Relaxed structures from a DFT study of these cases:
- an O vacancy with added N near the interface of amorphous Al2O3 on amorphous InGaZn4O7
- an O vacancy near the interface of amorphous Al2O3 on amorphous InGaZn4O7

They can include metastable forms and reference structures, such as a clean host or a free molecule. Learned potentials proposed many of the starting structures, and made any amorphous part.

A periodic cell (Al52Ga11In11NO154Zn44, charge +3), relaxed in r2SCAN:
273
Lattice="11 0 0 0 11 0 0 0 25.5228" pbc="T T T"
Al 3.618 1.345 0.039
Zn 3.556 4.334 0.047
O 5.512 3.84 0.176
O 8.602 7.733 0.2
Zn 0.576 1.305 0.307
Al 10.764 4.534 0.444
Zn 5.108 8.64 0.442
Ga 6.634 0.482 0.524
Zn 2.267 7.003 0.472
Zn 10.548 7.87 0.492
O 7.012 9.711 0.598
In 7.596 5.797 0.723
O 3.224 8.849 0.816
Zn 8.607 2.303 1.432
O 3.008 5.556 1.432
O 6.036 7.182 1.449
O 3.907 1.904 1.69
O 10.407 1.555 1.874
O 6.851 1.363 2.117
O 7.748 3.967 2.104
O 0.91 7.583 2.096
In 7.766 8.427 2.147
O 10.897 4.451 2.22
In 5.686 3.178 2.281
Zn 4.477 6.49 2.376
Zn 1.4 5.679 2.621
O 8.723 6.574 2.58
Zn 2.38 8.907 2.673
Zn 10.721 10.876 2.808
Ga 3.046 0.95 3.046
O 9.559 9.336 2.958
O 1.67 10.682 3.028
Zn 0.342 2.74 3.224
O 4.889 4.861 3.327
Zn 10.511 7.663 3.53
O 3.811 7.88 3.612
In 8.962 4.794 3.66
O 6.963 9.568 3.656
Zn 6.324 0.577 3.818
O 4.411 10.952 3.763
O 2.166 2.409 3.853
O 5.42 2.472 4.403
Zn 5.251 8.966 4.419
O 1.978 5.448 4.474
Ga 8.667 10.006 4.601
In 3.453 3.833 4.662
O 10.3 0.15 4.792
O 10.204 3.348 4.753
Zn 5.749 5.774 4.818
O 0.961 8.365 4.822
O 9.979 6.301 5.047
Zn 2.635 7.28 5.077
Zn 1.046 10.317 5.223
O 7.676 0.439 5.316
O 7.571 5.019 5.274
O 6.375 7.403 5.542
Zn 4.345 0.602 5.625
Zn 9.435 1.591 5.842
In 0.394 4.829 5.762
O 8.944 8.643 5.807
Ga 8.148 6.87 5.888
O 2.493 0.294 6.138
In 6.455 3.26 6.142
O 4.67 4.671 6.082
O 5.025 9.787 6.184
In 10.787 7.945 6.575
O 1.849 3.614 6.698
O 3.304 7.724 6.821
Zn 1.543 1.7 6.917
Zn 6.649 10.794 6.855
O 5.433 1.472 7.045
O 8.186 2.434 7.094
Zn 5.378 8.152 7.191
Zn 2.925 9.632 7.306
O 0.616 6.175 7.445
O 0.839 9.515 7.379
O 10.745 1.523 7.528
O 8.753 6.875 7.707
Zn 4.708 5.12 7.952
O 6.274 4.033 8.203
Zn 2.386 6.835 8.221
Zn 9.687 2.857 8.414
O 6.758 9.609 8.372
Zn 4.198 1.199 8.508
Ga 1.978 3.865 8.55
O 5.63 6.764 8.489
Zn 0.076 10.858 8.508
Zn 6.933 2.269 8.676
Zn 7.337 5.635 8.721
O 2.597 2.17 8.945
O 3.834 10.328 8.897
Zn 10.341 5.721 8.952
O 3.159 5.144 9.112
In 8.319 8.462 9.092
O 8.861 4.478 9.178
O 0.471 4.031 9.55
O 9.509 10.117 9.556
O 5.648 1.39 9.889
O 2.405 7.704 9.885
O 8.574 2.035 9.997
Zn 5.68 10.24 9.967
O 1.124 10.982 10.164
O 10.45 7.107 10.294
Zn 5.556 7.29 10.334
O 7.549 7.023 10.39
In 2.83 9.639 10.642
Ga 8.534 0.336 10.653
In 2.043 1.714 10.93
Ga 8.432 3.722 10.852
Zn 3.474 5.205 11.095
Ga 1.1 7.256 11.061
O 4.779 8.882 11.139
Zn 10.747 9.908 11.184
Ga 5.417 2.452 11.335
O 6.659 3.829 11.305
O 7.146 10.397 11.265
Zn 0.419 4.411 11.514
O 3.766 3.29 11.655
Zn 8.979 6.87 11.74
O 9.547 4.849 11.796
O 3.294 0.352 11.889
O 4.946 6.162 11.92
O 1.148 8.858 11.971
O 9.692 0.283 12.1
O 1.75 5.787 12.08
O 0.667 2.595 12.232
O 9.291 8.594 12.605
Zn 6.4 5.194 12.677
Zn 4.838 7.947 12.847
Zn 7.751 9.695 12.945
O 5.579 1.56 13.04
Ga 10.132 1.76 13.034
O 8.511 2.672 13.117
Al 4.003 0.707 13.429
O 7.89 6.066 13.579
O 3.072 7.783 13.596
Zn 10.915 8.722 13.562
Zn 4.141 3.532 13.686
Zn 9.168 4.609 13.707
Al 2.099 6.317 13.934
O 6.372 8.494 14.01
Ga 7.047 2.121 14.117
Zn 1.405 2.712 14.224
O 0.419 6.908 14.23
O 3.171 1.937 14.316
O 6.165 3.91 14.289
O 10.779 4.043 14.448
O 4.144 10.18 14.382
O 2.776 4.719 14.461
O 10.907 1.36 14.597
Al 2.689 9.131 14.639
O 7.17 10.911 14.553
O 1.085 9.841 14.689
Al 7.446 7.268 14.803
Al 5.764 9.917 15.164
O 9.02 7.754 15.548
Al 0.134 0.005 15.65
Al 10.68 7.007 15.783
O 7.776 1.966 15.902
Al 6.183 4.634 15.952
O 6.363 6.415 15.969
N 2.357 6.861 15.96
Al 8.034 0.232 16.096
O 9.521 10.302 16.077
Al 10.851 3.936 16.157
O 1.551 3.342 16.348
O 4.713 3.56 16.344
Al 3.064 4.36 16.266
O 3.606 6.194 16.343
O 2.664 8.301 16.256
O 5.346 0.297 16.555
O 6.343 8.999 16.59
O 10.297 5.556 16.68
O 7.621 4.39 16.988
O 0.804 0.614 17.081
O 0.052 8.19 17.08
Al 9.308 8.762 17.115
Al 4.89 1.92 17.174
O 9.932 3.043 17.303
Al 8.069 2.693 17.541
Al 1.604 2.014 17.582
Al 6.378 7.478 17.611
Al 8.815 5.535 17.666
Al 1.66 8.539 17.814
O 7.652 10.984 17.827
O 3.3 1.549 17.918
O 8.158 7.182 17.876
Al 6.006 10.269 17.974
O 3.027 4.527 18.115
Al 3.621 6.146 18.126
O 6.262 2.493 18.21
O 5.329 6.259 18.516
O 2.471 7.258 18.7
O 2.154 9.966 18.731
O 9.414 9.471 18.753
O 5.723 8.731 18.93
O 8.819 1.94 19.066
O 1.119 2.863 19.055
Al 10.26 3.074 19.147
Al 3.297 0.267 19.187
O 9.222 4.669 19.187
O 5.084 0.156 19.333
Al 8.915 0.158 19.27
Al 5.868 3.055 19.804
Al 2.529 4.031 19.765
O 1.117 5.321 20.093
O 0.612 8.355 20.083
Al 9.852 8.443 20.072
O 4.084 3.05 20.169
O 6.651 4.637 20.248
O 10.645 0.286 20.278
Al 5.376 5.863 20.268
Al 1.924 7.009 20.395
Al 1.102 10.124 20.391
Al 8.314 5.347 20.521
O 8.972 7.005 20.467
O 3.671 5.558 20.575
Al 4.982 8.606 20.569
O 7.758 10.779 20.592
O 2.432 0.337 20.726
Al 6.11 0.293 20.908
O 10.463 3.086 20.986
O 3.256 8.315 21
O 6.047 2.028 21.211
O 5.901 7.196 21.24
Al 0.555 4.391 21.464
Al 10.724 1.449 21.681
O 9.514 9.122 21.676
O 5.297 9.924 21.659
Al 4.395 2.57 21.9
O 2.223 3.781 21.881
O 8.58 5.489 22.244
O 1.849 6.6 22.161
Al 9.023 7.302 22.276
O 0.942 10.033 22.33
Al 8.423 10.452 22.261
Al 2.357 0.28 22.531
O 9.23 1.114 22.544
Al 3.321 5.309 22.508
O 4.002 1.067 22.703
O 4.781 4.075 22.796
Al 2.986 8.049 22.79
O 1.101 1.631 22.864
O 6.843 0.256 23.026
O 10.897 4.672 23.086
O 4.228 6.794 23.142
O 7.635 7.917 23.085
Al 5.974 7.232 23.175
O 10.494 7.44 23.269
Al 10.654 9.271 23.406
Al 5.07 10.511 23.411
O 7.595 3.353 23.457
Al 9.077 4.45 23.529
O 3.245 9.823 23.492
Al 7.89 1.615 23.581
Al 0.885 6.319 23.731
Al 1.635 3.242 23.762
O 9.006 9.919 23.917
Al 6.071 4.204 24.048
O 2.316 5.02 24.045
O 5.726 8.847 24.13
O 6.55 5.866 24.257
O 1.984 7.813 24.27
O 3.08 2.695 24.646
Al 7.739 8.884 24.613
Al 2.144 9.559 25.043
O 5.041 0.394 25.09
O 0.331 9.489 25.101
O 0.476 3.12 25.18
O 8.028 1.432 25.3
O 9.131 4.643 25.271
O 2.176 0.314 25.511
O 0.387 6.1 25.47

A periodic cell (Al52Ga11In11NO154Zn44, charge +4, net moment 1 μB), relaxed in r2SCAN:
273
Lattice="11 0 0 0 11 0 0 0 25.5228" pbc="T T T"
Al 3.627 1.353 0.027
Zn 3.534 4.362 0.036
Zn 0.57 1.331 0.221
O 5.49 3.866 0.167
O 8.581 7.745 0.212
Al 10.709 4.557 0.379
Zn 2.257 6.994 0.429
Zn 10.535 7.881 0.446
Zn 5.105 8.657 0.433
Ga 6.645 0.495 0.519
O 7.002 9.722 0.614
In 7.58 5.819 0.691
O 3.218 8.848 0.806
Zn 8.616 2.324 1.407
O 2.999 5.574 1.432
O 6.037 7.201 1.47
O 3.925 1.896 1.69
O 10.42 1.562 1.836
O 6.87 1.374 2.121
O 7.749 3.996 2.073
O 0.899 7.59 2.099
O 10.857 4.46 2.175
In 7.762 8.453 2.151
In 5.695 3.191 2.252
Zn 4.473 6.492 2.365
Zn 1.368 5.681 2.583
O 8.732 6.617 2.617
Zn 2.38 8.892 2.634
Zn 10.704 10.89 2.755
Ga 3.051 0.955 3.029
O 9.557 9.355 2.986
O 1.67 10.678 3.033
Zn 0.331 2.757 3.182
O 4.883 4.861 3.33
Zn 10.492 7.649 3.503
In 8.95 4.806 3.641
O 3.821 7.89 3.614
O 6.978 9.611 3.694
Zn 6.331 0.6 3.821
O 2.155 2.404 3.841
O 4.404 10.963 3.795
O 5.468 2.462 4.383
Zn 5.269 8.95 4.412
O 1.963 5.466 4.455
In 3.429 3.846 4.634
Ga 8.697 10.011 4.625
O 10.192 3.349 4.736
O 10.317 0.172 4.791
Zn 5.744 5.774 4.821
O 0.968 8.384 4.83
O 9.961 6.321 5.071
Zn 2.641 7.295 5.067
Zn 1.103 10.344 5.08
O 7.562 5.014 5.269
O 7.718 0.464 5.362
Zn 4.33 0.575 5.648
O 6.366 7.395 5.584
In 0.382 4.834 5.738
Zn 9.443 1.586 5.873
Ga 8.148 6.862 5.91
O 8.928 8.663 5.866
In 6.454 3.251 6.12
O 4.662 4.643 6.075
O 2.474 0.248 6.154
O 5.071 9.78 6.175
In 10.796 7.973 6.56
O 1.831 3.589 6.655
O 3.346 7.738 6.822
Zn 1.519 1.675 6.896
Zn 6.664 10.786 6.873
O 5.438 1.455 7.033
O 8.201 2.464 7.121
Zn 5.385 8.18 7.239
O 0.613 6.179 7.421
Zn 2.85 9.617 7.361
O 10.72 1.502 7.532
O 0.851 9.433 7.524
O 8.71 6.839 7.742
Zn 4.699 5.119 7.93
O 6.276 4.037 8.188
Zn 2.371 6.825 8.185
O 6.71 9.528 8.363
Zn 4.224 1.194 8.52
Zn 9.743 2.865 8.506
Ga 1.972 3.844 8.5
O 5.605 6.746 8.518
Zn 0.069 10.846 8.536
Zn 6.986 2.305 8.702
Zn 7.317 5.62 8.793
O 2.599 2.155 8.909
Zn 10.265 5.732 8.875
O 3.862 10.312 8.901
O 3.139 5.125 9.082
In 8.332 8.454 9.133
O 8.826 4.46 9.265
O 0.42 4.007 9.447
O 9.501 10.124 9.573
O 5.696 1.402 9.879
O 2.442 7.685 9.856
O 8.569 2.03 10.049
Zn 5.662 10.213 10.001
O 10.413 7.125 10.221
O 1.128 10.995 10.192
O 7.523 7.02 10.426
Zn 5.532 7.287 10.383
In 2.824 9.637 10.646
Ga 8.518 0.32 10.69
In 2.091 1.728 10.921
Ga 8.424 3.706 10.974
Ga 1.071 7.261 10.957
Zn 3.49 5.201 11.057
O 4.746 8.86 11.195
Zn 10.758 9.94 11.232
O 7.175 10.268 11.228
Ga 5.429 2.484 11.315
O 6.634 3.898 11.324
Zn 0.369 4.411 11.399
O 3.764 3.296 11.616
Zn 8.989 6.899 11.745
O 3.395 0.379 11.797
O 9.547 4.926 11.826
O 1.16 8.815 11.93
O 1.703 5.78 12.01
O 4.912 6.161 11.956
O 9.681 0.293 12.127
O 0.677 2.639 12.159
Zn 6.436 5.286 12.726
O 9.327 8.573 12.657
Zn 4.725 7.93 12.93
O 5.658 1.562 12.989
Ga 10.164 1.804 12.99
O 8.545 2.739 13.028
Zn 7.708 9.592 12.971
Al 4.085 0.67 13.368
Zn 10.998 8.677 13.563
Zn 4.176 3.523 13.666
O 7.905 6.098 13.741
Zn 9.26 4.747 13.765
Al 1.985 6.203 13.808
O 3.007 7.667 13.823
O 6.326 8.382 14.05
Ga 7.077 2.214 14.057
O 3.227 1.908 14.237
Zn 1.475 2.744 14.169
O 4.217 10.124 14.24
O 6.143 3.927 14.27
O 0.365 6.846 14.293
O 2.769 4.678 14.45
O 0.014 1.408 14.509
O 10.825 4.054 14.456
O 7.152 10.753 14.527
O 1.149 9.828 14.609
Al 2.771 9.143 14.809
Al 7.388 7.277 14.995
Al 5.733 9.82 15.204
Al 0.248 0.044 15.526
O 7.78 1.906 15.796
Al 10.678 6.993 15.883
O 8.969 7.726 15.894
O 9.603 10.4 15.911
Al 8.021 0.18 15.997
Al 6.182 4.567 15.973
O 6.312 6.336 16.078
N 2.284 6.532 16.065
Al 10.87 3.888 16.167
O 1.555 3.242 16.329
O 4.704 3.498 16.335
Al 3.049 4.239 16.29
O 3.486 6.179 16.395
O 5.385 0.217 16.535
O 3.085 8.953 16.475
O 6.41 8.876 16.616
O 10.314 5.516 16.734
O 7.667 4.248 16.876
O 0.839 0.528 17.032
O 0.248 8.303 16.977
Al 9.615 9.034 17.029
Al 4.905 1.831 17.16
O 9.939 2.97 17.28
Al 8.082 2.579 17.492
Al 1.601 1.931 17.592
Al 8.796 5.355 17.684
Al 6.338 7.377 17.742
Al 1.903 8.767 17.711
O 7.715 10.944 17.75
O 3.316 1.527 17.915
Al 6.05 10.201 17.958
O 2.956 4.487 18.103
O 6.273 2.436 18.172
Al 3.486 6.112 18.288
O 7.821 6.611 18.406
O 5.168 6.272 18.549
O 2.358 7.32 18.651
O 9.464 9.452 18.718
O 2.149 10.065 18.867
O 8.814 1.894 19.048
O 1.105 2.804 19.045
O 5.777 8.719 18.971
Al 10.242 3.029 19.175
O 9.243 4.571 19.212
O 5.127 0.146 19.308
Al 8.935 0.144 19.275
Al 3.342 0.318 19.259
Al 5.868 3.046 19.761
Al 2.472 3.978 19.784
O 1.088 5.331 20.056
Al 9.941 8.537 20.121
O 4.064 3.026 20.164
O 6.596 4.625 20.173
O 0.658 8.44 20.224
O 10.655 0.281 20.288
Al 8.223 5.581 20.26
Al 5.331 5.829 20.27
Al 1.854 7.06 20.375
Al 1.158 10.18 20.45
O 3.607 5.556 20.51
O 9.225 7.04 20.483
Al 4.999 8.593 20.578
O 7.773 10.759 20.579
O 2.477 0.42 20.807
Al 6.13 0.281 20.881
O 10.489 3.047 21
O 3.276 8.31 20.986
O 6.05 2.016 21.175
O 5.909 7.163 21.227
Al 0.474 4.442 21.434
Al 10.741 1.438 21.715
O 9.521 9.188 21.711
O 5.305 9.93 21.655
Al 4.433 2.555 21.887
O 2.154 3.817 21.863
O 8.431 5.545 22.093
O 1.831 6.621 22.143
Al 9.032 7.306 22.252
Al 8.411 10.476 22.284
O 0.94 10.113 22.389
Al 3.268 5.321 22.479
Al 2.376 0.321 22.596
O 9.228 1.125 22.554
O 4.032 1.098 22.77
O 4.743 4.087 22.77
Al 2.988 8.055 22.772
O 1.107 1.654 22.914
O 6.84 0.28 23.021
O 10.796 4.797 23.025
O 4.222 6.79 23.116
Al 5.982 7.229 23.149
O 7.64 7.938 23.066
O 10.465 7.488 23.302
O 7.542 3.378 23.424
Al 8.966 4.553 23.41
Al 10.629 9.316 23.415
Al 5.082 10.524 23.408
O 3.262 9.827 23.491
Al 7.882 1.654 23.567
Al 1.64 3.257 23.744
Al 0.84 6.343 23.699
Al 6.034 4.221 24.026
O 2.279 5.034 24.028
O 8.983 9.95 23.953
O 5.738 8.847 24.13
O 6.535 5.878 24.249
O 1.973 7.831 24.25
Al 7.723 8.89 24.606
O 3.059 2.719 24.676
Al 2.139 9.564 25.025
O 5.048 0.388 25.106
O 0.436 3.152 25.127
O 0.324 9.512 25.119
O 9.088 4.705 25.183
O 8.013 1.471 25.289
O 2.183 0.324 25.493
O 0.378 6.121 25.459

A periodic cell (Al52Ga11In11NO154Zn44, charge +2, net moment 1 μB), relaxed in r2SCAN:
273
Lattice="11 0 0 0 11 0 0 0 25.5228" pbc="T T T"
Al 3.617 1.352 0.029
Zn 3.526 4.364 0.046
Zn 0.554 1.33 0.226
O 5.488 3.876 0.178
O 8.563 7.741 0.196
Al 10.685 4.558 0.362
Zn 2.228 6.998 0.438
Zn 5.087 8.648 0.428
Ga 6.633 0.49 0.527
Zn 10.512 7.884 0.462
O 6.992 9.717 0.605
In 7.566 5.808 0.697
O 3.201 8.853 0.806
Zn 8.609 2.304 1.425
O 2.985 5.579 1.43
O 6.017 7.189 1.446
O 3.92 1.889 1.686
O 10.413 1.549 1.839
O 6.863 1.366 2.126
O 7.746 3.978 2.074
O 0.885 7.584 2.086
In 7.748 8.44 2.149
O 10.847 4.453 2.153
In 5.684 3.184 2.275
Zn 4.459 6.497 2.373
Zn 1.355 5.67 2.586
O 8.713 6.591 2.583
Zn 2.359 8.897 2.656
Zn 10.71 10.886 2.805
Ga 3.046 0.949 3.04
O 9.542 9.347 2.978
O 1.666 10.682 3.028
Zn 0.338 2.757 3.173
O 4.876 4.868 3.326
Zn 10.489 7.66 3.513
In 8.95 4.799 3.64
O 3.803 7.891 3.609
O 6.959 9.569 3.683
Zn 6.332 0.591 3.834
O 2.162 2.421 3.818
O 4.413 10.962 3.773
O 5.445 2.485 4.395
O 1.958 5.448 4.444
Zn 5.241 8.966 4.43
Ga 8.666 10.001 4.631
O 10.207 3.354 4.715
In 3.442 3.834 4.663
O 10.3 0.153 4.805
Zn 5.748 5.765 4.822
O 0.956 8.37 4.807
O 9.965 6.307 5.05
Zn 2.626 7.274 5.062
Zn 1.057 10.323 5.199
O 7.681 0.441 5.347
O 7.568 5.005 5.265
Zn 4.34 0.598 5.63
O 6.378 7.387 5.568
In 0.387 4.819 5.742
Zn 9.45 1.59 5.884
Ga 8.149 6.846 5.912
O 8.936 8.643 5.86
O 2.49 0.283 6.136
O 4.667 4.664 6.088
In 6.465 3.25 6.163
O 5.012 9.773 6.199
In 10.805 7.949 6.562
O 1.855 3.596 6.657
O 3.305 7.704 6.807
Zn 6.636 10.793 6.873
O 5.436 1.468 7.022
Zn 1.546 1.675 6.952
O 8.231 2.485 7.123
Zn 5.389 8.14 7.218
Zn 2.951 9.623 7.308
O 0.61 6.164 7.424
O 0.863 9.495 7.4
O 10.748 1.508 7.562
O 8.734 6.822 7.735
Zn 4.714 5.134 7.954
O 6.269 4.031 8.216
Zn 2.381 6.819 8.204
O 6.751 9.596 8.379
Zn 4.255 1.194 8.523
Zn 9.732 2.862 8.521
Ga 1.995 3.854 8.507
O 5.615 6.763 8.541
Zn 0.084 10.834 8.528
Zn 7.034 2.324 8.735
Zn 7.323 5.597 8.842
O 2.621 2.157 8.897
Zn 10.268 5.708 8.895
O 3.88 10.317 8.903
O 3.15 5.129 9.115
In 8.332 8.473 9.073
O 8.838 4.45 9.35
O 0.441 4.003 9.449
O 9.532 10.106 9.59
O 5.715 1.397 9.88
O 2.457 7.688 9.869
Zn 5.704 10.228 10.014
O 8.599 2.017 10.067
O 10.478 7.122 10.207
O 1.176 10.973 10.164
O 7.546 7.059 10.403
Zn 5.546 7.3 10.388
In 2.861 9.629 10.644
Ga 8.573 0.317 10.739
In 2.118 1.712 10.908
Ga 1.115 7.245 11
Ga 8.468 3.666 11.087
Zn 3.52 5.181 11.104
O 4.776 8.868 11.22
Zn 10.808 9.923 11.213
Ga 5.466 2.485 11.307
O 6.658 3.906 11.343
O 7.187 10.33 11.285
Zn 0.384 4.403 11.393
O 3.785 3.261 11.596
Zn 9.027 6.937 11.656
O 3.406 0.366 11.81
O 9.586 4.969 11.871
O 1.719 5.759 12.041
O 4.96 6.15 11.967
O 1.176 8.807 11.959
O 9.797 0.293 12.122
O 0.728 2.639 12.158
O 9.309 8.578 12.635
Zn 6.519 5.309 12.742
O 8.546 2.625 12.896
Zn 4.719 7.9 12.942
O 5.671 1.579 13.006
Ga 10.21 1.825 13.01
Zn 7.675 9.552 12.982
Al 4.113 0.64 13.374
Zn 10.956 8.668 13.573
Zn 4.252 3.439 13.654
Zn 9.639 5.317 13.818
O 7.921 6.148 13.799
O 2.982 7.649 13.802
Al 1.984 6.143 13.882
Ga 7.131 2.262 14.023
Zn 1.542 2.748 14.142
O 6.307 8.366 14.086
O 0.18 6.784 14.221
O 4.219 10.095 14.245
O 3.268 1.843 14.287
O 6.186 3.935 14.265
O 2.813 4.54 14.348
O 10.806 3.998 14.43
O 0.072 1.396 14.518
O 1.137 9.768 14.647
O 7.152 10.713 14.553
Al 2.777 9.105 14.812
Al 7.394 7.294 15.056
Al 5.725 9.807 15.219
Al 0.266 0.027 15.538
O 7.8 1.908 15.772
N 1.941 6.383 15.803
O 9.615 10.392 15.921
Al 8.036 0.18 15.987
Al 6.197 4.575 15.956
Al 0.065 6.92 16.018
O 8.927 7.681 16.011
Al 10.857 3.849 16.139
O 6.275 6.342 16.111
Al 3.049 4.238 16.227
O 1.556 3.248 16.327
O 4.715 3.513 16.315
O 3.204 6.132 16.289
O 5.367 0.224 16.541
O 3.102 8.919 16.48
O 6.369 8.88 16.647
O 10.34 5.49 16.741
O 7.684 4.26 16.857
O 0.871 0.517 17.042
O 0.275 8.363 17.036
Al 9.611 8.992 17.012
Al 4.897 1.848 17.131
O 9.946 2.93 17.268
Al 8.085 2.589 17.478
Al 1.603 1.946 17.587
Al 8.788 5.408 17.646
Al 1.927 8.82 17.727
O 7.705 10.969 17.742
Al 6.298 7.393 17.76
O 3.32 1.552 17.917
Al 6.042 10.224 17.964
O 2.995 4.505 18.096
Al 3.397 6.186 18.068
O 6.264 2.448 18.156
O 5.044 6.356 18.53
O 7.741 6.57 18.464
O 2.313 7.339 18.651
O 9.444 9.455 18.706
O 2.186 10.092 18.896
O 1.104 2.828 19.037
O 5.792 8.752 19
O 8.805 1.906 19.05
Al 10.234 3.049 19.158
O 9.226 4.589 19.175
O 5.128 0.174 19.324
Al 8.921 0.15 19.256
Al 3.349 0.374 19.285
Al 5.838 3.049 19.746
Al 2.488 4.023 19.763
O 6.53 4.644 20.13
O 1.088 5.335 20.061
Al 9.946 8.555 20.11
O 4.034 3.001 20.17
Al 8.175 5.616 20.199
Al 5.256 5.845 20.227
O 0.661 8.456 20.234
O 10.655 0.282 20.288
Al 1.859 7.058 20.378
O 9.232 7.051 20.458
Al 1.164 10.191 20.461
O 3.585 5.512 20.61
Al 4.988 8.601 20.582
O 7.769 10.773 20.575
O 2.468 0.442 20.831
Al 6.128 0.294 20.894
O 10.476 3.053 20.988
O 3.27 8.303 20.992
O 6.04 2.032 21.174
O 5.875 7.154 21.212
Al 0.467 4.44 21.433
Al 10.732 1.447 21.706
O 9.511 9.196 21.702
O 5.293 9.939 21.658
Al 4.421 2.556 21.894
O 2.121 3.807 21.907
O 8.394 5.553 22.05
O 1.81 6.632 22.151
Al 9.017 7.308 22.224
Al 8.405 10.484 22.276
O 0.935 10.109 22.399
Al 3.257 5.315 22.494
Al 2.361 0.325 22.618
O 9.221 1.131 22.553
O 4.022 1.1 22.783
O 4.723 4.068 22.802
Al 2.973 8.048 22.779
O 1.085 1.647 22.924
O 6.83 0.29 23.008
O 10.759 4.82 23.007
O 7.624 7.942 23.042
O 4.208 6.792 23.139
Al 5.97 7.22 23.134
O 10.441 7.492 23.29
O 7.528 3.379 23.414
Al 8.931 4.579 23.384
Al 10.614 9.314 23.414
Al 5.069 10.522 23.41
O 3.255 9.821 23.494
Al 7.875 1.658 23.568
Al 1.631 3.258 23.744
Al 0.816 6.348 23.695
O 8.964 9.951 23.945
Al 6.023 4.218 24.033
O 2.259 5.043 24.043
O 5.731 8.845 24.123
O 6.539 5.872 24.23
O 1.951 7.836 24.255
Al 7.705 8.884 24.596
O 3.042 2.723 24.69
Al 2.121 9.561 25.028
O 5.039 0.387 25.104
O 0.413 3.151 25.114
O 0.304 9.513 25.119
O 9.066 4.71 25.161
O 7.995 1.471 25.289
O 0.347 6.125 25.449
O 2.168 0.328 25.461
